Relaxed structures: Pt(001) on CaSnO3(001) (orthorhombic perovskite structure)

The metal film is strained to fit the substrate, and the learned potential PET-MAD placed it. DFT then relaxed the substrate's upper half and the film's two nearest planes, with the rest of the film rigid.

The interface (8 Ca, 24 O, 24 Pt and 8 Sn atoms), relaxed in r2SCAN+rVV10:
64
Lattice="5.6703 0 0 0 7.8699 0 0 0 28.89" pbc="T T F"
O 4.706 0.076 5.5
O 4.706 3.852 5.5
O 2.537 5.899 5.723
Ca 0.145 5.899 5.983
Ca 0.12 1.964 6.239
Sn 3.008 4.014 6.45
O 2.511 1.964 6.548
Sn 3.007 7.784 6.45
O 1.186 4.285 7.424
O 1.185 7.514 7.425
O 3.879 4.288 8.237
O 3.878 7.513 8.238
O 5.418 1.965 8.521
Sn 0.018 0.006 9.113
Sn 0.017 3.926 9.112
Ca 3.108 1.966 9.19
Ca 2.519 5.899 9.153
O 0.235 5.901 9.661
O 1.697 0.428 10.229
O 1.697 3.507 10.229
O 4.562 0.429 10.814
O 4.561 3.503 10.813
O 3.098 5.901 11.359
Ca 0.334 1.966 11.768
Sn 2.874 3.933 11.901
Sn 2.874 7.868 11.9
Ca 5.416 5.9 11.966
O 2.63 1.966 12.431
O 1.182 4.393 12.984
O 1.182 7.408 12.983
O 4.076 4.345 13.559
O 4.076 7.456 13.559
O 5.503 1.965 14.008
Ca 3.222 1.965 14.605
Ca 2.632 5.9 14.56
Sn 0.087 0.05 14.694
Sn 0.087 3.88 14.694
O 0.139 5.9 15.289
O 2.013 0.218 15.38
O 2.012 3.712 15.38
Pt 4.992 0.667 17.221
Pt 4.992 3.267 17.221
Pt 2.242 0.646 17.323
Pt 2.249 3.285 17.323
Pt 4.959 5.902 17.275
Pt 2.203 5.901 17.585
Pt 0.734 1.965 19.322
Pt 3.551 1.964 19.326
Pt 0.742 4.569 19.374
Pt 3.658 4.577 19.381
Pt 0.744 7.23 19.375
Pt 3.66 7.222 19.379
Pt 2.181 0.652 21.354
Pt 5.017 0.652 21.354
Pt 2.181 3.276 21.354
Pt 5.017 3.276 21.354
Pt 2.181 5.899 21.354
Pt 5.017 5.899 21.354
Pt 0.764 1.964 23.317
Pt 3.599 1.964 23.317
Pt 0.764 4.587 23.317
Pt 3.599 4.587 23.317
Pt 0.764 7.211 23.317
Pt 3.599 7.211 23.317

The substrate's slab alone (8 Ca, 24 O and 8 Sn atoms), relaxed in r2SCAN+rVV10:
40
Lattice="5.6703 0 0 0 7.8699 0 0 0 28.89" pbc="T T F"
O 4.706 0.076 5.5
O 4.706 3.852 5.5
O 2.537 5.899 5.723
Ca 0.145 5.899 5.983
Ca 0.12 1.964 6.239
Sn 3.008 4.014 6.45
O 2.511 1.964 6.548
Sn 3.007 7.784 6.45
O 1.186 4.285 7.424
O 1.185 7.514 7.425
O 3.879 4.288 8.237
O 3.878 7.513 8.238
O 5.418 1.965 8.521
Sn 0.018 0.006 9.113
Sn 0.017 3.926 9.112
Ca 3.108 1.966 9.19
Ca 2.519 5.899 9.153
O 0.235 5.901 9.661
O 1.697 0.428 10.229
O 1.697 3.507 10.229
O 4.533 0.441 10.815
O 4.533 3.491 10.815
O 3.076 5.901 11.375
Ca 0.279 1.966 11.85
Sn 2.857 0.008 11.928
Sn 2.857 3.925 11.928
Ca 5.359 5.901 11.891
O 2.583 1.966 12.524
O 1.049 4.291 12.804
O 1.049 7.511 12.804
O 4.028 4.288 13.614
O 4.027 7.514 13.615
O 5.349 1.966 14.498
Sn 0.178 4.016 14.592
Sn 0.178 7.786 14.591
Ca 2.961 1.966 14.803
Ca 2.986 5.901 15.055
O 5.378 5.901 15.319
O 1.878 0.078 15.54
O 1.878 3.855 15.54

The strained film alone (24 Pt atoms), relaxed in r2SCAN+rVV10:
24
Lattice="5.6703 0 0 0 7.8699 0 0 0 28.89" pbc="T T F"
Pt 2.484 1.744 17.677
Pt 5.319 1.744 17.677
Pt 2.484 4.368 17.677
Pt 5.319 4.368 17.677
Pt 2.484 6.991 17.677
Pt 5.319 6.991 17.677
Pt 1.067 0.435 19.638
Pt 3.902 0.435 19.638
Pt 1.067 3.058 19.638
Pt 3.902 3.058 19.638
Pt 1.067 5.681 19.638
Pt 3.902 5.681 19.638
Pt 2.486 1.749 21.617
Pt 5.321 1.749 21.617
Pt 2.486 4.372 21.617
Pt 5.321 4.372 21.617
Pt 2.486 6.996 21.617
Pt 5.321 6.996 21.617
Pt 1.069 0.438 23.579
Pt 3.904 0.438 23.579
Pt 1.069 3.061 23.579
Pt 3.904 3.061 23.579
Pt 1.069 5.684 23.579
Pt 3.904 5.684 23.579
